Relaxed structures from a DFT study of these cases:
- a 2-atom Cu cluster on Si0.5Ge0.5(100)-(2×1), with one H on each dimer atom
- a single Cu adatom on Si0.5Ge0.5(100)-(2×1), with one H on each dimer atom
- a 3-atom Cu cluster on Si0.5Ge0.5(100)-(2×1), with one H on each dimer atom
- a 4-atom Cu cluster on Si0.5Ge0.5(100)-(2×1), with one H on each dimer atom
- a 5-atom Cu cluster on Si0.5Ge0.5(100)-(2×1), with one H on each dimer atom
- a 6-atom Cu cluster on Si0.5Ge0.5(100)-(2×1), with one H on each dimer atom

They can include metastable forms and reference structures, such as a clean host or a free molecule. Learned potentials proposed many of the starting structures, and made any amorphous part.

A slab (CuGe28H24Si28, net moment 1 μB), relaxed in r2SCAN+rVV10 with the first 32 atoms held:
81
Lattice="11.0667 0 0 0 11.0667 0 0 0 29.1" pbc="T T F"
H 3.598 0.842 2.015
H 9.121 0.841 2.006
H 4.704 1.916 2.021
H 10.257 1.954 2.036
H 0.807 3.582 2.037
H 6.372 3.599 2.017
H 1.93 4.685 2.029
H 7.483 4.721 2.046
H 9.133 6.326 2.044
H 3.584 6.371 2
H 4.724 7.488 2.036
H 10.237 7.505 2.044
H 0.831 9.102 2.049
H 6.342 9.119 2.042
H 1.928 10.234 2.017
H 7.467 10.225 2.018
Ge 2.767 0 2.959
Ge 8.3 0 2.959
Si 0 2.767 2.959
Ge 5.533 2.767 2.959
Ge 2.767 5.533 2.959
Si 8.3 5.533 2.959
Si 0 8.3 2.959
Si 5.533 8.3 2.959
Si 1.383 1.383 4.343
Ge 6.917 1.383 4.343
Si 4.15 4.15 4.343
Ge 9.683 4.15 4.343
Si 1.383 6.917 4.343
Si 6.917 6.917 4.343
Ge 4.15 9.683 4.343
Ge 9.683 9.683 4.343
Si 2.731 2.8 5.669
Si 0.048 5.52 5.701
Ge 5.529 5.538 5.726
Ge 2.751 8.28 5.747
Si 8.267 8.29 5.675
Si 5.54 11.052 5.707
Ge 11.061 0.051 5.764
Ge 8.326 2.75 5.791
Ge 4.119 1.385 6.988
Ge 9.669 6.906 6.992
Si 1.377 4.129 7.109
Si 6.932 4.173 7.068
Ge 6.884 9.631 7.124
Si 1.395 9.709 7.061
Si 9.712 1.405 7.236
Ge 4.157 6.92 7.231
Ge 5.533 2.778 8.369
Si 8.28 5.557 8.361
Ge 11.057 8.333 8.376
Si 2.78 11.049 8.361
Si 0.044 2.796 8.593
Ge 2.724 5.476 8.617
Si 5.546 8.302 8.642
Ge 8.286 11.04 8.621
Si 1.507 1.301 9.841
Si 6.992 6.843 9.846
Si 4.103 9.776 9.83
Cu 10.162 1.013 9.924
Ge 6.824 1.437 9.942
Ge 9.642 4.261 9.857
Ge 1.285 6.975 9.925
Si 9.778 9.608 9.941
Ge 4.236 4.084 9.954
Si 4.996 0.451 11.129
Si 6.078 5.082 11.12
Ge 2.318 8.833 11.111
Si 0.553 10.571 11.131
Ge 3.28 2.196 11.181
Ge 7.804 3.312 11.16
Si 10.521 6.069 11.156
Ge 8.78 7.791 11.151
H 5.356 0.017 12.509
H 5.716 5.511 12.503
H 10.875 5.665 12.546
H 0.24 10.96 12.536
H 2.836 2.541 12.612
H 8.22 2.955 12.598
H 8.341 8.168 12.574
H 2.724 8.495 12.559

A slab (CuGe28H24Si28, net moment 1 μB), relaxed in r2SCAN+rVV10 with the first 32 atoms held:
81
Lattice="11.0667 0 0 0 11.0667 0 0 0 29.1" pbc="T T F"
H 3.598 0.842 2.015
H 9.121 0.841 2.006
H 4.704 1.916 2.021
H 10.257 1.954 2.036
H 0.807 3.582 2.037
H 6.372 3.599 2.017
H 1.93 4.685 2.029
H 7.483 4.721 2.046
H 9.133 6.326 2.044
H 3.584 6.371 2
H 4.724 7.488 2.036
H 10.237 7.505 2.044
H 0.831 9.102 2.049
H 6.342 9.119 2.042
H 1.928 10.234 2.017
H 7.467 10.225 2.018
Ge 2.767 0 2.959
Ge 8.3 0 2.959
Si 0 2.767 2.959
Ge 5.533 2.767 2.959
Ge 2.767 5.533 2.959
Si 8.3 5.533 2.959
Si 0 8.3 2.959
Si 5.533 8.3 2.959
Si 1.383 1.383 4.343
Ge 6.917 1.383 4.343
Si 4.15 4.15 4.343
Ge 9.683 4.15 4.343
Si 1.383 6.917 4.343
Si 6.917 6.917 4.343
Ge 4.15 9.683 4.343
Ge 9.683 9.683 4.343
Si 2.731 2.799 5.669
Si 0.046 5.516 5.702
Ge 5.535 5.533 5.722
Ge 2.742 8.29 5.74
Si 8.264 8.295 5.68
Si 5.545 11.052 5.711
Ge 11.061 0.05 5.765
Ge 8.331 2.743 5.793
Ge 4.117 1.382 6.991
Ge 9.663 6.899 6.991
Si 1.356 4.106 7.108
Si 6.936 4.169 7.068
Si 1.392 9.71 7.064
Ge 6.912 9.663 7.142
Si 9.71 1.399 7.239
Ge 4.165 6.932 7.21
Ge 5.546 2.769 8.372
Si 8.285 5.542 8.37
Ge 11.049 8.327 8.367
Si 2.769 11.059 8.367
Si 0.041 2.763 8.585
Ge 2.698 5.481 8.604
Ge 8.334 11.045 8.636
Si 5.544 8.335 8.662
Si 1.449 1.279 9.823
Ge 6.824 1.419 9.941
Ge 9.64 4.236 9.854
Si 7.02 6.857 9.869
Ge 1.28 6.98 9.933
Si 9.784 9.612 9.918
Si 4.084 9.773 9.851
Ge 4.207 4.037 9.968
Cu 4.565 6.608 10.014
Si 4.983 0.454 11.133
Ge 2.281 8.858 11.134
Si 0.506 10.591 11.084
Ge 3.225 2.157 11.182
Ge 7.799 3.292 11.152
Si 6.078 5.075 11.162
Si 10.525 6.042 11.153
Ge 8.818 7.796 11.156
H 5.351 0.041 12.518
H 10.879 5.629 12.542
H 0.14 11.027 12.465
H 2.792 2.524 12.61
H 8.206 2.961 12.602
H 5.772 5.452 12.573
H 8.384 8.173 12.58
H 2.687 8.503 12.574

A slab (CuGe28H24Si28, net moment 1 μB), relaxed in r2SCAN+rVV10 with the first 32 atoms held:
81
Lattice="11.0667 0 0 0 11.0667 0 0 0 29.1" pbc="T T F"
H 3.598 0.842 2.015
H 9.121 0.841 2.006
H 4.704 1.916 2.021
H 10.257 1.954 2.036
H 0.807 3.582 2.037
H 6.372 3.599 2.017
H 1.93 4.685 2.029
H 7.483 4.721 2.046
H 9.133 6.326 2.044
H 3.584 6.371 2
H 4.724 7.488 2.036
H 10.237 7.505 2.044
H 0.831 9.102 2.049
H 6.342 9.119 2.042
H 1.928 10.234 2.017
H 7.467 10.225 2.018
Ge 2.767 0 2.959
Ge 8.3 0 2.959
Si 0 2.767 2.959
Ge 5.533 2.767 2.959
Ge 2.767 5.533 2.959
Si 8.3 5.533 2.959
Si 0 8.3 2.959
Si 5.533 8.3 2.959
Si 1.383 1.383 4.343
Ge 6.917 1.383 4.343
Si 4.15 4.15 4.343
Ge 9.683 4.15 4.343
Si 1.383 6.917 4.343
Si 6.917 6.917 4.343
Ge 4.15 9.683 4.343
Ge 9.683 9.683 4.343
Si 2.73 2.802 5.667
Si 0.051 5.518 5.699
Ge 5.531 5.537 5.725
Ge 2.751 8.28 5.748
Si 8.268 8.29 5.674
Si 5.541 11.05 5.705
Ge 11.059 0.051 5.765
Ge 8.328 2.746 5.794
Ge 4.119 1.385 6.987
Ge 9.671 6.905 6.991
Si 1.383 4.136 7.115
Si 6.933 4.171 7.07
Ge 6.88 9.627 7.126
Si 1.393 9.709 7.064
Si 9.714 1.4 7.245
Ge 4.159 6.918 7.231
Ge 5.532 2.778 8.37
Si 8.283 5.555 8.364
Ge 11.056 8.33 8.375
Si 2.782 11.051 8.364
Si 0.048 2.794 8.594
Ge 2.729 5.482 8.615
Si 5.544 8.299 8.642
Ge 8.283 11.035 8.629
Cu 10.193 0.964 9.849
Si 4.105 9.777 9.836
Si 1.517 1.303 9.852
Ge 6.822 1.444 9.947
Ge 9.64 4.258 9.865
Si 6.996 6.842 9.852
Ge 1.286 6.976 9.926
Si 9.782 9.594 9.949
Ge 4.238 4.084 9.957
Si 5.002 0.452 11.133
Si 6.074 5.085 11.123
Ge 2.316 8.834 11.116
Si 0.558 10.563 11.136
Ge 3.292 2.197 11.19
Ge 7.791 3.323 11.167
Si 10.528 6.064 11.158
Ge 8.788 7.779 11.158
H 5.365 0.022 12.515
H 5.716 5.506 12.51
H 10.881 5.658 12.55
H 0.242 10.954 12.542
H 2.849 2.537 12.621
H 8.199 2.973 12.608
H 8.355 8.155 12.583
H 2.709 8.502 12.567

A slab (CuGe28H24Si28, net moment 1 μB), relaxed in r2SCAN+rVV10 with the first 32 atoms held:
81
Lattice="11.0667 0 0 0 11.0667 0 0 0 29.1" pbc="T T F"
H 3.598 0.842 2.015
H 9.121 0.841 2.006
H 4.704 1.916 2.021
H 10.257 1.954 2.036
H 0.807 3.582 2.037
H 6.372 3.599 2.017
H 1.93 4.685 2.029
H 7.483 4.721 2.046
H 9.133 6.326 2.044
H 3.584 6.371 2
H 4.724 7.488 2.036
H 10.237 7.505 2.044
H 0.831 9.102 2.049
H 6.342 9.119 2.042
H 1.928 10.234 2.017
H 7.467 10.225 2.018
Ge 2.767 0 2.959
Ge 8.3 0 2.959
Si 0 2.767 2.959
Ge 5.533 2.767 2.959
Ge 2.767 5.533 2.959
Si 8.3 5.533 2.959
Si 0 8.3 2.959
Si 5.533 8.3 2.959
Si 1.383 1.383 4.343
Ge 6.917 1.383 4.343
Si 4.15 4.15 4.343
Ge 9.683 4.15 4.343
Si 1.383 6.917 4.343
Si 6.917 6.917 4.343
Ge 4.15 9.683 4.343
Ge 9.683 9.683 4.343
Si 2.73 2.799 5.668
Si 0.047 5.513 5.701
Ge 5.535 5.533 5.719
Ge 2.74 8.292 5.739
Si 8.264 8.298 5.681
Si 5.551 11.048 5.71
Ge 11.061 0.049 5.764
Ge 8.331 2.742 5.794
Ge 4.119 1.38 6.988
Ge 9.663 6.899 6.99
Si 1.357 4.105 7.114
Si 6.934 4.172 7.07
Si 1.391 9.71 7.067
Si 9.712 1.397 7.24
Ge 4.165 6.931 7.21
Ge 6.914 9.663 7.155
Ge 5.545 2.766 8.367
Si 8.285 5.544 8.374
Ge 11.049 8.325 8.369
Si 2.771 11.06 8.371
Si 0.042 2.761 8.584
Ge 2.697 5.486 8.614
Ge 8.34 11.044 8.635
Si 5.537 8.328 8.677
Si 1.453 1.281 9.832
Ge 6.826 1.418 9.933
Ge 9.645 4.239 9.856
Cu 4.611 6.51 9.929
Si 7.033 6.854 9.887
Ge 1.282 6.992 9.944
Si 9.786 9.609 9.922
Si 4.078 9.779 9.863
Ge 4.216 4.017 9.979
Si 4.995 0.454 11.135
Ge 2.263 8.88 11.145
Si 0.497 10.6 11.089
Ge 3.234 2.144 11.194
Ge 7.807 3.282 11.153
Si 6.099 5.054 11.176
Si 10.533 6.042 11.158
Ge 8.833 7.795 11.167
H 5.368 0.042 12.52
H 10.887 5.627 12.547
H 0.13 11.033 12.47
H 2.811 2.513 12.623
H 8.202 2.952 12.605
H 5.785 5.427 12.587
H 8.402 8.169 12.592
H 2.659 8.53 12.588

A slab (CuGe28H24Si28, net moment 0.9 μB), relaxed in PBEsol with the first 32 atoms held:
81
Lattice="11.0667 0 0 0 11.0667 0 0 0 29.1" pbc="T T F"
H 3.598 0.842 2.015
H 9.121 0.841 2.006
H 4.704 1.916 2.021
H 10.257 1.954 2.036
H 0.807 3.582 2.037
H 6.372 3.599 2.017
H 1.93 4.685 2.029
H 7.483 4.721 2.046
H 9.133 6.326 2.044
H 3.584 6.371 2
H 4.724 7.488 2.036
H 10.237 7.505 2.044
H 0.831 9.102 2.049
H 6.342 9.119 2.042
H 1.928 10.234 2.017
H 7.467 10.225 2.018
Ge 2.767 0 2.959
Ge 8.3 0 2.959
Si 0 2.767 2.959
Ge 5.533 2.767 2.959
Ge 2.767 5.533 2.959
Si 8.3 5.533 2.959
Si 0 8.3 2.959
Si 5.533 8.3 2.959
Si 1.383 1.383 4.343
Ge 6.917 1.383 4.343
Si 4.15 4.15 4.343
Ge 9.683 4.15 4.343
Si 1.383 6.917 4.343
Si 6.917 6.917 4.343
Ge 4.15 9.683 4.343
Ge 9.683 9.683 4.343
Si 2.729 2.804 5.662
Si 0.052 5.519 5.696
Ge 5.53 5.537 5.727
Si 8.268 8.287 5.671
Si 5.54 11.051 5.704
Ge 11.059 0.054 5.767
Ge 8.329 2.745 5.799
Ge 2.75 8.28 5.75
Ge 4.117 1.387 6.986
Ge 9.671 6.902 6.99
Si 1.388 4.14 7.109
Si 6.932 4.172 7.075
Ge 6.871 9.617 7.121
Si 1.392 9.711 7.066
Ge 4.157 6.917 7.236
Si 9.716 1.4 7.251
Ge 5.532 2.778 8.376
Si 8.282 5.555 8.367
Ge 11.054 8.331 8.377
Si 2.783 11.051 8.363
Si 0.06 2.804 8.584
Ge 2.728 5.48 8.624
Si 5.54 8.295 8.649
Ge 8.272 11.025 8.622
Cu 10.197 0.963 9.804
Si 1.523 1.312 9.843
Si 4.103 9.781 9.835
Ge 9.646 4.257 9.86
Si 6.997 6.841 9.854
Ge 1.281 6.978 9.934
Si 9.775 9.595 9.948
Ge 6.823 1.438 9.951
Ge 4.242 4.084 9.968
Si 4.995 0.452 11.131
Si 6.091 5.077 11.12
Ge 2.302 8.854 11.109
Si 0.549 10.578 11.12
Ge 3.295 2.193 11.194
Ge 7.801 3.316 11.164
Si 10.518 6.068 11.158
Ge 8.785 7.778 11.159
H 5.354 0.015 12.526
H 5.741 5.496 12.523
H 0.231 10.977 12.536
H 2.843 2.522 12.637
H 8.21 2.973 12.618
H 10.87 5.66 12.563
H 8.351 8.151 12.595
H 2.683 8.547 12.582

A slab (CuGe28H24Si28, net moment 1 μB), relaxed in rev-vdW-DF2 with the first 32 atoms held:
81
Lattice="11.0667 0 0 0 11.0667 0 0 0 29.1" pbc="T T F"
H 3.598 0.842 2.015
H 9.121 0.841 2.006
H 4.704 1.916 2.021
H 10.257 1.954 2.036
H 0.807 3.582 2.037
H 6.372 3.599 2.017
H 1.93 4.685 2.029
H 7.483 4.721 2.046
H 9.133 6.326 2.044
H 3.584 6.371 2
H 4.724 7.488 2.036
H 10.237 7.505 2.044
H 0.831 9.102 2.049
H 6.342 9.119 2.042
H 1.928 10.234 2.017
H 7.467 10.225 2.018
Ge 2.767 0 2.959
Ge 8.3 0 2.959
Si 0 2.767 2.959
Ge 5.533 2.767 2.959
Ge 2.767 5.533 2.959
Si 8.3 5.533 2.959
Si 0 8.3 2.959
Si 5.533 8.3 2.959
Si 1.383 1.383 4.343
Ge 6.917 1.383 4.343
Si 4.15 4.15 4.343
Ge 9.683 4.15 4.343
Si 1.383 6.917 4.343
Si 6.917 6.917 4.343
Ge 4.15 9.683 4.343
Ge 9.683 9.683 4.343
Si 2.729 2.803 5.68
Si 0.054 5.521 5.717
Ge 5.536 5.532 5.747
Si 8.266 8.284 5.691
Si 5.537 11.053 5.727
Ge 11.065 0.052 5.793
Ge 8.332 2.744 5.824
Ge 2.747 8.28 5.773
Ge 4.112 1.386 7.034
Ge 9.672 6.905 7.037
Si 1.379 4.132 7.137
Si 6.936 4.17 7.119
Si 1.395 9.709 7.114
Ge 6.879 9.627 7.158
Si 9.72 1.402 7.292
Ge 4.162 6.917 7.274
Ge 5.539 2.776 8.445
Si 8.281 5.551 8.428
Si 2.774 11.047 8.432
Ge 11.056 8.34 8.454
Si 0.063 2.785 8.635
Ge 2.722 5.471 8.668
Si 5.548 8.302 8.699
Ge 8.304 11.026 8.685
Si 1.497 1.296 9.928
Ge 9.652 4.249 9.941
Si 6.996 6.847 9.922
Si 4.109 9.774 9.908
Ge 6.838 1.431 10.043
Ge 1.294 6.971 10.02
Si 9.791 9.619 10.049
Cu 10.098 1.09 10.094
Ge 4.234 4.088 10.052
Si 5.005 0.433 11.23
Si 6.068 5.112 11.224
Ge 2.34 8.828 11.235
Si 0.56 10.572 11.239
Ge 3.279 2.185 11.292
Ge 7.794 3.329 11.285
Si 10.531 6.057 11.263
Ge 8.783 7.79 11.254
H 5.702 5.56 12.613
H 5.365 11.048 12.618
H 2.821 2.523 12.738
H 8.217 2.984 12.742
H 10.885 5.638 12.662
H 8.326 8.159 12.693
H 2.774 8.479 12.691
H 0.247 10.975 12.653

A slab (Cu2Ge28H24Si28), relaxed in r2SCAN+rVV10 with the first 32 atoms held:
82
Lattice="11.0667 0 0 0 11.0667 0 0 0 29.1" pbc="T T F"
H 3.598 0.842 2.015
H 9.121 0.841 2.006
H 4.704 1.916 2.021
H 10.257 1.954 2.036
H 0.807 3.582 2.037
H 6.372 3.599 2.017
H 1.93 4.685 2.029
H 7.483 4.721 2.046
H 9.133 6.326 2.044
H 3.584 6.371 2
H 4.724 7.488 2.036
H 10.237 7.505 2.044
H 0.831 9.102 2.049
H 6.342 9.119 2.042
H 1.928 10.234 2.017
H 7.467 10.225 2.018
Ge 2.767 0 2.959
Ge 8.3 0 2.959
Si 0 2.767 2.959
Ge 5.533 2.767 2.959
Ge 2.767 5.533 2.959
Si 8.3 5.533 2.959
Si 0 8.3 2.959
Si 5.533 8.3 2.959
Si 1.383 1.383 4.343
Ge 6.917 1.383 4.343
Si 4.15 4.15 4.343
Ge 9.683 4.15 4.343
Si 1.383 6.917 4.343
Si 6.917 6.917 4.343
Ge 4.15 9.683 4.343
Ge 9.683 9.683 4.343
Si 2.73 2.801 5.68
Si 0.049 5.516 5.709
Ge 5.538 5.528 5.723
Ge 2.744 8.283 5.737
Si 8.266 8.296 5.684
Si 5.543 11.053 5.715
Ge -0.001 0.045 5.766
Ge 8.33 2.745 5.791
Ge 4.112 1.377 7.005
Ge 9.658 6.893 6.999
Si 1.37 4.127 7.133
Si 6.941 4.169 7.076
Si 1.404 9.71 7.067
Ge 6.907 9.66 7.142
Si 9.712 1.4 7.231
Ge 4.161 6.929 7.198
Ge 5.538 2.775 8.377
Si 8.275 5.553 8.393
Ge 11.054 8.327 8.368
Si 2.776 11.044 8.395
Si 0.037 2.767 8.578
Ge 2.748 5.491 8.605
Si 5.54 8.309 8.604
Ge 8.319 11.058 8.628
Si 1.458 1.304 9.82
Ge 6.826 1.426 9.948
Ge 9.631 4.219 9.852
Si 6.928 6.858 9.873
Ge 1.281 6.955 9.921
Si 9.783 9.639 9.908
Si 4.144 9.752 9.873
Ge 4.228 4.087 9.958
Si 4.985 0.474 11.149
Ge 3.245 2.198 11.148
Si 6.071 5.061 11.148
Ge 8.862 7.765 11.084
Ge 2.202 8.891 11.085
Si 0.483 10.641 11.09
Ge 7.787 3.304 11.165
Si 10.548 6.001 11.151
Cu 6.605 7.969 11.973
Cu 4.437 8.651 11.991
H 0.146 11.025 12.492
H 5.31 0.133 12.567
H 2.808 2.546 12.58
H 8.208 2.958 12.605
H 5.755 5.408 12.567
H 10.882 5.635 12.558
H 8.252 8.149 12.553
H 2.792 8.536 12.575

A slab (Cu2Ge28H24Si28), relaxed in r2SCAN+rVV10 with the first 32 atoms held:
82
Lattice="11.0667 0 0 0 11.0667 0 0 0 29.1" pbc="T T F"
H 3.598 0.842 2.015
H 9.121 0.841 2.006
H 4.704 1.916 2.021
H 10.257 1.954 2.036
H 0.807 3.582 2.037
H 6.372 3.599 2.017
H 1.93 4.685 2.029
H 7.483 4.721 2.046
H 9.133 6.326 2.044
H 3.584 6.371 2
H 4.724 7.488 2.036
H 10.237 7.505 2.044
H 0.831 9.102 2.049
H 6.342 9.119 2.042
H 1.928 10.234 2.017
H 7.467 10.225 2.018
Ge 2.767 0 2.959
Ge 8.3 0 2.959
Si 0 2.767 2.959
Ge 5.533 2.767 2.959
Ge 2.767 5.533 2.959
Si 8.3 5.533 2.959
Si 0 8.3 2.959
Si 5.533 8.3 2.959
Si 1.383 1.383 4.343
Ge 6.917 1.383 4.343
Si 4.15 4.15 4.343
Ge 9.683 4.15 4.343
Si 1.383 6.917 4.343
Si 6.917 6.917 4.343
Ge 4.15 9.683 4.343
Ge 9.683 9.683 4.343
Si 2.725 2.813 5.675
Si 0.047 5.518 5.708
Ge 5.542 5.514 5.719
Ge 2.75 8.279 5.74
Si 8.274 8.297 5.685
Si 5.547 11.054 5.707
Ge 11.059 0.044 5.761
Ge 8.328 2.744 5.794
Ge 4.117 1.389 6.985
Ge 9.661 6.893 7.013
Si 1.369 4.137 7.137
Si 6.936 4.16 7.09
Si 1.389 9.7 7.057
Ge 6.915 9.67 7.13
Si 9.71 1.399 7.234
Ge 4.17 6.908 7.193
Si 2.75 0.006 8.344
Ge 5.541 2.75 8.395
Si 8.252 5.564 8.401
Ge 0.001 8.317 8.388
Si 0.03 2.778 8.572
Ge 2.744 5.499 8.618
Si 5.554 8.303 8.568
Ge 8.336 11.039 8.63
Si 4.093 9.737 9.749
Si 1.442 1.3 9.808
Ge 9.631 4.244 9.849
Si 6.951 6.905 9.894
Si 9.777 9.605 9.918
Ge 6.841 1.401 9.974
Ge 4.21 4.057 9.96
Ge 1.304 6.971 9.966
Si 4.948 0.425 11.081
Si 6.08 5.021 11.095
Ge 2.25 8.929 11.099
Si 0.481 10.627 11.066
Ge 3.233 2.164 11.156
Ge 7.81 3.294 11.181
Si 10.527 6.039 11.153
Ge 8.817 7.785 11.151
Cu 5.779 7.2 11.959
Cu 4.698 9.232 11.985
H 5.752 5.526 12.539
H 10.857 5.629 12.549
H 2.917 8.731 12.538
H 5.187 10.887 12.503
H 0.156 11.037 12.464
H 2.817 2.487 12.599
H 8.211 2.986 12.632
H 8.422 8.154 12.592

A slab (Cu2Ge28H24Si28), relaxed in r2SCAN+rVV10 with the first 32 atoms held:
82
Lattice="11.0667 0 0 0 11.0667 0 0 0 29.1" pbc="T T F"
H 3.598 0.842 2.015
H 9.121 0.841 2.006
H 4.704 1.916 2.021
H 10.257 1.954 2.036
H 0.807 3.582 2.037
H 6.372 3.599 2.017
H 1.93 4.685 2.029
H 7.483 4.721 2.046
H 9.133 6.326 2.044
H 3.584 6.371 2
H 4.724 7.488 2.036
H 10.237 7.505 2.044
H 0.831 9.102 2.049
H 6.342 9.119 2.042
H 1.928 10.234 2.017
H 7.467 10.225 2.018
Ge 2.767 0 2.959
Ge 8.3 0 2.959
Si 0 2.767 2.959
Ge 5.533 2.767 2.959
Ge 2.767 5.533 2.959
Si 8.3 5.533 2.959
Si 0 8.3 2.959
Si 5.533 8.3 2.959
Si 1.383 1.383 4.343
Ge 6.917 1.383 4.343
Si 4.15 4.15 4.343
Ge 9.683 4.15 4.343
Si 1.383 6.917 4.343
Si 6.917 6.917 4.343
Ge 4.15 9.683 4.343
Ge 9.683 9.683 4.343
Si 2.727 2.805 5.678
Si 0.047 5.516 5.706
Ge 5.539 5.524 5.716
Ge 2.749 8.282 5.74
Si 8.263 8.299 5.686
Si 5.545 11.054 5.709
Ge 0 0.043 5.763
Ge 8.331 2.743 5.791
Ge 4.113 1.378 6.997
Ge 9.659 6.895 6.999
Si 1.368 4.131 7.135
Si 6.939 4.168 7.073
Si 1.401 9.706 7.067
Ge 6.901 9.669 7.144
Si 9.713 1.396 7.23
Ge 4.17 6.917 7.198
Ge 5.537 2.773 8.373
Si 8.264 5.557 8.389
Ge 11.054 8.325 8.366
Si 2.779 11.047 8.384
Si 0.035 2.766 8.574
Ge 2.734 5.507 8.605
Si 5.539 8.307 8.601
Ge 8.336 11.042 8.626
Si 1.446 1.287 9.814
Ge 9.642 4.241 9.845
Ge 6.849 1.435 9.937
Ge 4.205 4.074 9.946
Si 6.968 6.898 9.879
Ge 1.293 6.986 9.929
Si 9.776 9.608 9.914
Si 4.1 9.718 9.864
Si 4.975 0.498 11.08
Si 6.08 5.028 11.082
Si 10.545 6.038 11.134
Ge 8.829 7.777 11.144
Ge 2.237 8.886 11.144
Si 0.487 10.608 11.071
Ge 3.22 2.195 11.155
Ge 7.815 3.304 11.173
Cu 5.841 7.204 11.973
Cu 5.169 9.384 11.982
H 5.742 5.543 12.529
H 10.89 5.63 12.528
H 0.138 11.029 12.461
H 5.312 11.045 12.525
H 2.815 2.525 12.6
H 8.202 2.976 12.624
H 8.431 8.132 12.588
H 2.618 8.568 12.603

A slab (Cu2Ge28H24Si28), relaxed in r2SCAN+rVV10 with the first 32 atoms held:
82
Lattice="11.0667 0 0 0 11.0667 0 0 0 29.1" pbc="T T F"
H 3.598 0.842 2.015
H 9.121 0.841 2.006
H 4.704 1.916 2.021
H 10.257 1.954 2.036
H 0.807 3.582 2.037
H 6.372 3.599 2.017
H 1.93 4.685 2.029
H 7.483 4.721 2.046
H 9.133 6.326 2.044
H 3.584 6.371 2
H 4.724 7.488 2.036
H 10.237 7.505 2.044
H 0.831 9.102 2.049
H 6.342 9.119 2.042
H 1.928 10.234 2.017
H 7.467 10.225 2.018
Ge 2.767 0 2.959
Ge 8.3 0 2.959
Si 0 2.767 2.959
Ge 5.533 2.767 2.959
Ge 2.767 5.533 2.959
Si 8.3 5.533 2.959
Si 0 8.3 2.959
Si 5.533 8.3 2.959
Si 1.383 1.383 4.343
Ge 6.917 1.383 4.343
Si 4.15 4.15 4.343
Ge 9.683 4.15 4.343
Si 1.383 6.917 4.343
Si 6.917 6.917 4.343
Ge 4.15 9.683 4.343
Ge 9.683 9.683 4.343
Si 2.732 2.796 5.671
Si 0.047 5.509 5.703
Ge 5.528 5.538 5.725
Ge 2.748 8.283 5.746
Si 8.273 8.291 5.665
Si 5.547 11.053 5.7
Ge 11.06 0.053 5.775
Ge 8.325 2.75 5.801
Ge 4.132 1.387 6.991
Ge 9.674 6.912 6.985
Si 1.362 4.104 7.122
Si 6.927 4.177 7.075
Ge 6.91 9.648 7.104
Si 1.395 9.708 7.07
Ge 4.154 6.921 7.229
Si 9.704 1.4 7.26
Ge 5.548 2.775 8.389
Si 8.265 5.583 8.356
Ge 11.052 8.333 8.38
Si 2.794 11.051 8.361
Si 0.025 2.788 8.634
Ge 2.705 5.471 8.595
Si 5.558 8.335 8.604
Ge 8.294 11.028 8.641
Si 6.989 6.901 9.832
Si 4.133 9.785 9.818
Si 1.536 1.269 9.869
Ge 4.21 4.09 9.938
Ge 9.633 4.311 9.86
Ge 1.3 6.978 9.911
Cu 10.26 0.949 9.999
Ge 6.863 1.449 9.991
Si 9.812 9.611 9.968
Si 5.009 0.464 11.136
Ge 7.685 3.513 11.134
Si 5.948 5.233 11.121
Ge 2.376 8.806 11.1
Ge 3.29 2.206 11.199
Si 10.533 6.1 11.157
Ge 8.785 7.812 11.16
Si 0.612 10.51 11.174
Cu 8.879 1.582 11.716
H 5.342 0.026 12.525
H 5.571 5.67 12.497
H 10.868 5.678 12.549
H 2.82 8.415 12.522
H 2.845 2.551 12.628
H 8.21 2.95 12.589
H 8.343 8.179 12.585
H 0.357 10.842 12.604

A slab (Cu2Ge28H24Si28), relaxed in r2SCAN+rVV10 with the first 32 atoms held:
82
Lattice="11.0667 0 0 0 11.0667 0 0 0 29.1" pbc="T T F"
H 3.598 0.842 2.015
H 9.121 0.841 2.006
H 4.704 1.916 2.021
H 10.257 1.954 2.036
H 0.807 3.582 2.037
H 6.372 3.599 2.017
H 1.93 4.685 2.029
H 7.483 4.721 2.046
H 9.133 6.326 2.044
H 3.584 6.371 2
H 4.724 7.488 2.036
H 10.237 7.505 2.044
H 0.831 9.102 2.049
H 6.342 9.119 2.042
H 1.928 10.234 2.017
H 7.467 10.225 2.018
Ge 2.767 0 2.959
Ge 8.3 0 2.959
Si 0 2.767 2.959
Ge 5.533 2.767 2.959
Ge 2.767 5.533 2.959
Si 8.3 5.533 2.959
Si 0 8.3 2.959
Si 5.533 8.3 2.959
Si 1.383 1.383 4.343
Ge 6.917 1.383 4.343
Si 4.15 4.15 4.343
Ge 9.683 4.15 4.343
Si 1.383 6.917 4.343
Si 6.917 6.917 4.343
Ge 4.15 9.683 4.343
Ge 9.683 9.683 4.343
Si 2.727 2.812 5.682
Si 0.056 5.513 5.705
Ge 5.535 5.522 5.716
Ge 2.74 8.28 5.74
Si 8.269 8.301 5.686
Si 5.545 11.063 5.713
Ge 11.062 0.041 5.759
Ge 8.334 2.732 5.787
Ge 4.112 1.387 7.006
Ge 9.686 6.911 6.995
Si 1.374 4.136 7.147
Si 6.928 4.144 7.063
Si 1.379 9.697 7.066
Ge 6.92 9.686 7.14
Si 9.718 1.393 7.232
Ge 4.145 6.898 7.194
Si 8.311 5.512 8.329
Ge 5.535 2.772 8.405
Ge 0 8.319 8.413
Si 2.746 11.055 8.36
Si 5.511 8.33 8.54
Si 0.05 2.751 8.572
Ge 2.712 5.519 8.648
Ge 8.347 11.055 8.649
Si 6.971 6.866 9.704
Si 1.443 1.265 9.831
Ge 9.656 4.228 9.838
Si 4.01 9.688 9.774
Ge 6.843 1.426 9.976
Ge 4.201 4.081 9.985
Ge 1.355 7.067 10.012
Si 9.807 9.643 9.953
Si 4.959 0.398 11.039
Ge 8.823 7.742 11.049
Si 6.102 5.096 11.056
Si 10.562 6.029 11.116
Si 0.575 10.557 11.121
Ge 3.248 2.143 11.152
Ge 7.806 3.339 11.166
Ge 2.325 8.818 11.491
Cu 6.462 7.378 11.976
Cu 4.617 9.212 12.022
H 0.141 0.006 12.456
H 10.798 5.641 12.538
H 5.904 5.691 12.479
H 8.159 7.945 12.5
H 5.186 10.921 12.477
H 2.85 2.443 12.605
H 8.192 3.061 12.628
H 5.617 8.349 12.908
